Relaxed structures: Hg2GeTe4

In Hg2GeTe4, one Hg atom in 10 (site 1 of 2) was replaced by Cd or In. All runs used one cell of 35 atoms, in which the atoms and the lattice relaxed.

Hg2GeTe4 (I-4), relaxed in r2SCAN:
{"group": "I-4", "cell": {"a": 6.176, "c": 12.329}, "sites": [["Ge", "2b", 0, 0, 0.5], ["Hg", "2a", 0, 0, 0], ["Hg", "2d", 0, 0.5, 0.75], ["Te", "8g", 0.2011, 0.7381, 0.3673]]}

Cd substituting for Hg (site 1 of 2) in Hg2GeTe4 (I-4), 1 in 10, relaxed in r2SCAN:
{"group": "I-4", "cell": {"a": 13.81, "c": 12.326}, "sites": [["Cd", "2a", 0, 0, 0], ["Ge", "2b", 0, 0, 0.5], ["Ge", "8g", 0.0998, 0.2998, 0], ["Hg", "2c", 0, 0.5, 0.25], ["Hg", "8g", 0.0999, 0.3002, 0.5004], ["Hg", "8g", 0.1007, 0.7999, 0.7491], ["Te", "8g", 0.0278, 0.1452, 0.3674], ["Te", "8g", 0.0451, 0.672, 0.1329], ["Te", "8g", 0.0552, 0.6278, 0.6328], ["Te", "8g", 0.0712, 0.155, 0.8671], ["Te", "8g", 0.2278, 0.7449, 0.3675]]}

Cd substituting for Hg (site 1 of 2) in Hg2GeTe4 (I-4), 1 in 10, relaxed in PBEsol:
{"group": "I-4", "cell": {"a": 13.605, "c": 12.029}, "sites": [["Cd", "2a", 0, 0, 0], ["Ge", "2b", 0, 0, 0.5], ["Ge", "8g", 0.1001, 0.3, 0.9999], ["Hg", "2c", 0, 0.5, 0.25], ["Hg", "8g", 0.0999, 0.2999, 0.5002], ["Hg", "8g", 0.1005, 0.7997, 0.7506], ["Te", "8g", 0.0247, 0.1474, 0.3627], ["Te", "8g", 0.0474, 0.6754, 0.137], ["Te", "8g", 0.0526, 0.6245, 0.6373], ["Te", "8g", 0.0755, 0.1524, 0.8629], ["Te", "8g", 0.2237, 0.7476, 0.3628]]}

In substituting for Hg (site 1 of 2) in Hg2GeTe4 (I-4), 1 in 10, relaxed in r2SCAN:
{"group": "I-4", "cell": {"a": 13.858, "c": 12.301}, "sites": [["Ge", "2b", 0, 0, 0.5], ["Ge", "8g", 0.0999, 0.3001, 0.0023], ["Hg", "2c", 0, 0.5, 0.25], ["Hg", "8g", 0.0989, 0.3017, 0.4999], ["Hg", "8g", 0.1049, 0.8004, 0.7429], ["In", "2a", 0, 0, 0], ["Te", "8g", 0.0263, 0.1461, 0.3671], ["Te", "8g", 0.0454, 0.6718, 0.1351], ["Te", "8g", 0.0564, 0.6272, 0.6348], ["Te", "8g", 0.0682, 0.1542, 0.866], ["Te", "8g", 0.2287, 0.7467, 0.3667]]}

In substituting for Hg (site 1 of 2) in Hg2GeTe4 (I-4), 1 in 10, relaxed in PBEsol:
{"group": "I-4", "cell": {"a": 13.664, "c": 11.954}, "sites": [["Ge", "2b", 0, 0, 0.5], ["Ge", "8g", 0.1001, 0.3013, 0.0023], ["Hg", "2c", 0, 0.5, 0.25], ["Hg", "8g", 0.0992, 0.301, 0.4996], ["Hg", "8g", 0.1031, 0.8005, 0.7453], ["In", "2a", 0, 0, 0], ["Te", "8g", 0.0231, 0.1483, 0.3617], ["Te", "8g", 0.0481, 0.6755, 0.1399], ["Te", "8g", 0.0528, 0.6239, 0.6398], ["Te", "8g", 0.0737, 0.1528, 0.861], ["Te", "8g", 0.2247, 0.7491, 0.3615]]}
